Relaxed surfaces of BaCo3O6 (Cmcm)

Miller indices refer to the conventional cell with roughly a = 8.5 Å, b = 4.9 Å, c = 12.2 Å. A slab's termination, or an adsorbate's site, needn't be the most stable one. Unless it was free, the lattice is the bulk crystal's, which may come from another functional.

A (001) slab with NH3 added as an adsorbate (Ba4Co12H3NO24), relaxed in r2SCAN with the first 27 atoms held:
44
Lattice="4.8781 0 0 0.0015 8.45 0 0 0 28.0269" pbc="T T F"
Ba 1.63 2.806 7.007
O 3.242 0.007 8.747
O 0.814 1.4 8.74
O 3.288 2.815 8.719
O 0.814 4.23 8.729
O 3.241 5.628 8.752
O 0.795 7.043 8.752
Co 2.457 1.385 9.729
Co 0.008 2.819 9.745
Co 2.453 4.245 9.724
Co 4.868 5.649 9.676
Co 2.421 7.045 9.651
Co 4.865 8.431 9.681
O 4.056 7.044 10.643
O 4.067 1.397 10.685
O 1.639 2.823 10.683
O 4.075 4.231 10.68
O 1.616 5.643 10.658
O 1.625 8.436 10.665
Ba 0.817 1.418 12.768
Ba 3.257 5.642 12.76
O 1.636 0.006 14.846
O 1.629 5.622 14.842
O 4.079 7.048 14.844
O 4.055 1.418 14.869
O 1.617 2.82 14.884
O 4.064 4.211 14.863
Co 0.01 0.017 15.808
Co 2.432 4.209 15.838
Co 0.018 5.617 15.798
Co 2.447 7.045 15.785
Co 2.429 1.42 15.852
Co 4.863 2.816 15.864
O 3.251 0.002 16.79
O 0.802 1.403 16.773
O 3.236 2.82 16.786
O 0.814 4.229 16.781
O 3.256 5.632 16.777
O 0.843 7.04 16.804
H 0.182 4.105 18.539
Ba 4.075 7.004 18.59
H 3.549 3.76 18.763
N 4.327 4.196 19.265
H 4.58 3.548 20.002
